Relaxed structures from a DFT study of AlCpCl2 adsorbed on Al/Sc-terminated Al3Sc(111)

They can include metastable forms and reference structures, such as a clean host or a free molecule. Learned potentials proposed many of the starting structures, and made any amorphous part.

A slab (Al49C5Cl2H5Sc16), relaxed in rev-vdW-DF2 with the first 32 atoms held:
77
Lattice="11.5808 0 0 -5.7904 10.0292 0 0 0 25" pbc="T T F"
Sc 0 0 6
Al 2.895 0 6
Sc 5.79 0 6
Al 8.686 0 6
Al -1.448 2.507 6
Al 1.448 2.507 6
Al 4.343 2.507 6
Al 7.238 2.507 6
Sc -2.895 5.015 6
Al 0 5.015 6
Sc 2.895 5.015 6
Al 5.79 5.015 6
Al -4.343 7.522 6
Al -1.448 7.522 6
Al 1.448 7.522 6
Al 4.343 7.522 6
Al 1.448 0.836 8.364
Al 4.343 0.836 8.364
Al 7.238 0.836 8.364
Al 10.133 0.836 8.364
Sc 0 3.343 8.364
Al 2.895 3.343 8.364
Sc 5.79 3.343 8.364
Al 8.686 3.343 8.364
Al -1.448 5.85 8.364
Al 1.448 5.85 8.364
Al 4.343 5.85 8.364
Al 7.238 5.85 8.364
Sc -2.895 8.358 8.364
Al 0 8.358 8.364
Sc 2.895 8.358 8.364
Al 5.79 8.358 8.364
Sc 2.888 1.681 10.701
Sc 8.7 1.667 10.689
Sc -0.009 6.693 10.701
Sc 5.787 6.68 10.696
Al 1.408 9.187 10.739
Al 0.011 1.686 10.775
Al 5.781 1.681 10.814
Al -1.451 4.208 10.764
Al 1.395 4.16 10.773
Al 4.361 4.158 10.759
Al 7.231 4.191 10.769
Al -2.901 6.721 10.817
Al 2.887 6.733 10.774
Al -4.337 9.195 10.819
Al -1.472 9.198 10.835
Al 4.35 9.174 10.756
Al -1.425 2.621 13.045
Sc 2.877 5.005 13.044
Al 2.821 9.902 12.961
Al 7.212 2.554 13.079
Sc 11.483 0.036 13.231
Al 4.312 2.541 13.225
Al -0.008 5.021 13.243
Al 5.724 4.974 13.178
Al -1.483 7.543 13.226
Al 1.467 7.496 13.21
Al 4.314 7.475 13.211
Al -4.369 7.585 13.216
Al 2.845 0.004 13.261
Sc 5.815 0.013 13.325
Al 1.421 2.524 13.252
Sc 8.659 5.026 13.26
Al 7.858 1.42 15.31
Cl 9.97 0.43 15.589
H -2.658 5.865 15.628
C 8.415 4.939 15.928
Cl 6.24 0 15.993
H 6.261 5.594 16.064
C 7.007 4.814 16.215
H -1.458 3.57 16.285
C 9.051 3.764 16.308
C 8.04 2.84 16.803
C 6.777 3.569 16.766
H 5.818 3.174 17.094
H 8.278 2.145 17.621

A slab (Al49C5Cl2H5Sc16), relaxed in rev-vdW-DF2 with the first 32 atoms held:
77
Lattice="11.5808 0 0 -5.7904 10.0292 0 0 0 25" pbc="T T F"
Sc 0 0 6
Al 2.895 0 6
Sc 5.79 0 6
Al 8.686 0 6
Al -1.448 2.507 6
Al 1.448 2.507 6
Al 4.343 2.507 6
Al 7.238 2.507 6
Sc -2.895 5.015 6
Al 0 5.015 6
Sc 2.895 5.015 6
Al 5.79 5.015 6
Al -4.343 7.522 6
Al -1.448 7.522 6
Al 1.448 7.522 6
Al 4.343 7.522 6
Al 1.448 0.836 8.364
Al 4.343 0.836 8.364
Al 7.238 0.836 8.364
Al 10.133 0.836 8.364
Sc 0 3.343 8.364
Al 2.895 3.343 8.364
Sc 5.79 3.343 8.364
Al 8.686 3.343 8.364
Al -1.448 5.85 8.364
Al 1.448 5.85 8.364
Al 4.343 5.85 8.364
Al 7.238 5.85 8.364
Sc -2.895 8.358 8.364
Al 0 8.358 8.364
Sc 2.895 8.358 8.364
Al 5.79 8.358 8.364
Sc 2.911 1.667 10.67
Sc 8.671 1.669 10.702
Al 1.438 4.201 10.75
Sc -0.008 6.706 10.697
Sc 5.787 6.688 10.706
Al -0.02 1.678 10.763
Al 5.796 1.709 10.756
Al -1.438 4.177 10.774
Al 4.357 4.184 10.801
Al 7.213 4.178 10.794
Al -2.908 6.715 10.804
Al 2.898 6.704 10.833
Al -4.342 9.184 10.804
Al -1.483 9.173 10.765
Al 1.495 9.17 10.773
Al 4.332 9.18 10.83
Al 1.461 2.485 12.889
Sc 0.02 10.015 13.05
Al 10.084 2.511 13.107
Al -0.037 5.002 13.083
Al 4.419 2.473 13.156
Al 7.193 2.492 13.176
Al 5.759 4.989 13.22
Al 1.466 7.535 13.243
Al -4.331 7.554 13.214
Al -1.461 7.56 13.215
Al -2.831 9.992 13.177
Al 2.886 9.989 13.243
Sc 0.029 0.065 13.339
Sc 2.841 4.949 13.327
Sc -2.892 5.015 13.254
Al 4.335 7.516 13.281
Al 0.253 2.783 15.204
H 8.202 5.731 15.629
Cl 2.199 3.969 15.803
Cl 0.479 0.612 15.925
C -2.763 4.857 15.88
H 7.283 3.213 16.044
C 8.32 3.529 16.149
C -1.413 4.898 16.206
H -0.77 5.777 16.198
C 9.357 2.76 16.635
C -1.01 3.569 16.649
H 9.3 1.717 16.941
H -0.281 3.47 17.466

A slab (Al49C5Cl2H5Sc16), relaxed in rev-vdW-DF2 with the first 32 atoms held:
77
Lattice="11.5808 0 0 -5.7904 10.0292 0 0 0 25" pbc="T T F"
Sc 0 0 6
Al 2.895 0 6
Sc 5.79 0 6
Al 8.686 0 6
Al -1.448 2.507 6
Al 1.448 2.507 6
Al 4.343 2.507 6
Al 7.238 2.507 6
Sc -2.895 5.015 6
Al 0 5.015 6
Sc 2.895 5.015 6
Al 5.79 5.015 6
Al -4.343 7.522 6
Al -1.448 7.522 6
Al 1.448 7.522 6
Al 4.343 7.522 6
Al 1.448 0.836 8.364
Al 4.343 0.836 8.364
Al 7.238 0.836 8.364
Al 10.133 0.836 8.364
Sc 0 3.343 8.364
Al 2.895 3.343 8.364
Sc 5.79 3.343 8.364
Al 8.686 3.343 8.364
Al -1.448 5.85 8.364
Al 1.448 5.85 8.364
Al 4.343 5.85 8.364
Al 7.238 5.85 8.364
Sc -2.895 8.358 8.364
Al 0 8.358 8.364
Sc 2.895 8.358 8.364
Al 5.79 8.358 8.364
Sc 2.893 1.665 10.703
Sc 8.676 1.678 10.695
Sc 0 6.679 10.702
Al 2.871 6.662 10.74
Sc 5.791 6.704 10.693
Al -0.001 1.686 10.826
Al 5.777 1.708 10.766
Al -1.427 4.163 10.812
Al 1.435 4.159 10.832
Al 4.339 4.171 10.81
Al 7.245 4.172 10.77
Al -2.875 6.675 10.763
Al -4.332 9.2 10.771
Al -1.495 9.16 10.774
Al 1.475 9.169 10.765
Al 4.324 9.21 10.756
Al -4.233 7.498 13.041
Al 4.194 7.527 12.966
Sc -0.02 10.021 13.043
Al 5.807 4.963 13.08
Al 4.351 2.478 13.229
Al 7.185 2.473 13.191
Al 10.155 2.466 13.221
Al -0.012 4.965 13.218
Al 1.431 7.569 13.203
Sc 5.769 9.933 13.224
Al -2.901 9.988 13.246
Al 2.832 10.019 13.194
Al 1.431 2.472 13.273
Sc 2.914 5.031 13.322
Sc 8.678 4.99 13.262
Al -1.434 7.517 13.256
Al 5.157 6.083 15.316
H -2.056 4.786 15.627
Cl 5.348 8.424 15.566
C 8.47 4.82 15.937
Cl 3.11 5.412 15.991
H 7.944 2.634 16.107
C 7.654 3.674 16.252
C 7.782 5.969 16.306
H -3.425 6.991 16.265
C 6.47 4.113 16.807
C 6.478 5.572 16.819
H 5.647 3.489 17.15
H 6.003 6.146 17.627

A slab (Al49C5Cl2H5Sc16), relaxed in rev-vdW-DF2 with the first 32 atoms held:
77
Lattice="11.5808 0 0 -5.7904 10.0292 0 0 0 25" pbc="T T F"
Sc 0 0 6
Al 2.895 0 6
Sc 5.79 0 6
Al 8.686 0 6
Al -1.448 2.507 6
Al 1.448 2.507 6
Al 4.343 2.507 6
Al 7.238 2.507 6
Sc -2.895 5.015 6
Al 0 5.015 6
Sc 2.895 5.015 6
Al 5.79 5.015 6
Al -4.343 7.522 6
Al -1.448 7.522 6
Al 1.448 7.522 6
Al 4.343 7.522 6
Al 1.448 0.836 8.364
Al 4.343 0.836 8.364
Al 7.238 0.836 8.364
Al 10.133 0.836 8.364
Sc 0 3.343 8.364
Al 2.895 3.343 8.364
Sc 5.79 3.343 8.364
Al 8.686 3.343 8.364
Al -1.448 5.85 8.364
Al 1.448 5.85 8.364
Al 4.343 5.85 8.364
Al 7.238 5.85 8.364
Sc -2.895 8.358 8.364
Al 0 8.358 8.364
Sc 2.895 8.358 8.364
Al 5.79 8.358 8.364
Sc 2.887 1.691 10.697
Sc 8.683 1.674 10.707
Sc 0.016 6.681 10.67
Sc 5.776 6.684 10.702
Al -1.457 9.216 10.75
Al -0.013 1.701 10.804
Al 5.793 1.689 10.833
Al -1.447 4.17 10.804
Al 1.412 4.159 10.765
Al 4.39 4.155 10.773
Al 7.227 4.166 10.83
Al -2.916 6.692 10.763
Al 2.901 6.723 10.756
Al -4.334 9.192 10.774
Al 1.462 9.198 10.8
Al 4.318 9.193 10.794
Al -1.435 7.498 12.89
Sc 2.916 5 13.05
Al 7.189 7.526 13.107
Al -2.931 10.017 13.083
Al -1.435 2.539 13.214
Al 1.434 2.545 13.215
Al 4.361 2.52 13.243
Al 0.064 4.977 13.178
Al 5.781 4.974 13.243
Al 1.524 7.487 13.156
Al 4.299 7.506 13.177
Al 2.865 10.003 13.221
Sc 0.003 0 13.254
Al 7.229 2.5 13.28
Sc -2.867 5.078 13.337
Sc -0.054 9.963 13.324
Al -2.647 7.787 15.205
H 11.102 0.72 15.629
Cl -0.699 8.972 15.799
Cl -2.425 5.617 15.927
C -5.656 9.873 15.88
H 4.384 8.235 16.046
H 2.131 0.757 16.195
C 5.422 8.547 16.151
C -4.305 9.909 16.205
C 6.457 7.774 16.637
C -3.907 8.579 16.648
H 6.396 6.732 16.944
H -3.179 8.478 17.466

A slab (Al49C5Cl2H5Sc16), relaxed in rev-vdW-DF2 with the first 32 atoms held:
77
Lattice="11.5808 0 0 -5.7904 10.0292 0 0 0 25" pbc="T T F"
Sc 0 0 6
Al 2.895 0 6
Sc 5.79 0 6
Al 8.686 0 6
Al -1.448 2.507 6
Al 1.448 2.507 6
Al 4.343 2.507 6
Al 7.238 2.507 6
Sc -2.895 5.015 6
Al 0 5.015 6
Sc 2.895 5.015 6
Al 5.79 5.015 6
Al -4.343 7.522 6
Al -1.448 7.522 6
Al 1.448 7.522 6
Al 4.343 7.522 6
Al 1.448 0.836 8.364
Al 4.343 0.836 8.364
Al 7.238 0.836 8.364
Al 10.133 0.836 8.364
Sc 0 3.343 8.364
Al 2.895 3.343 8.364
Sc 5.79 3.343 8.364
Al 8.686 3.343 8.364
Al -1.448 5.85 8.364
Al 1.448 5.85 8.364
Al 4.343 5.85 8.364
Al 7.238 5.85 8.364
Sc -2.895 8.358 8.364
Al 0 8.358 8.364
Sc 2.895 8.358 8.364
Al 5.79 8.358 8.364
Sc 2.881 1.667 10.726
Sc 8.662 1.67 10.727
Al 1.413 4.17 10.741
Al 7.206 4.182 10.734
Al -2.892 6.71 10.746
Sc -0.006 6.678 10.72
Sc 5.783 6.684 10.7
Al -1.426 9.189 10.741
Al -0.015 1.657 10.821
Al 5.779 1.69 10.786
Al -1.425 4.152 10.759
Al 4.367 4.164 10.762
Al 2.889 6.731 10.761
Al -4.353 9.189 10.807
Al 1.48 9.177 10.798
Al 4.364 9.201 10.816
Sc 2.89 5.028 13.038
Sc 8.683 5.007 13.046
Al -2.816 9.932 13.043
Al 1.418 2.626 13.116
Al 7.163 2.614 13.147
Al -4.281 7.459 13.098
Al 10.103 2.541 13.153
Al 4.3 2.555 13.217
Al -1.476 7.491 13.192
Al 1.474 7.496 13.205
Al 4.296 7.501 13.152
Sc 0.018 10.025 13.199
Al 2.938 9.97 13.199
Al -0.017 4.99 13.278
Al 5.768 5.028 13.259
Sc 0.107 0.009 13.519
Al 7.414 1.124 15.298
C -4.104 9.798 15.529
C 1.132 1.08 15.61
H -3.043 9.556 15.578
H 1.707 2.003 15.676
C 6.41 8.865 15.701
C -0.265 0.955 15.833
H 6.52 7.788 15.818
C 5.212 9.602 15.896
Cl -0.175 9.926 15.866
H -0.954 1.772 16.026
H 4.238 9.178 16.125
Cl 8.218 1.869 17.123
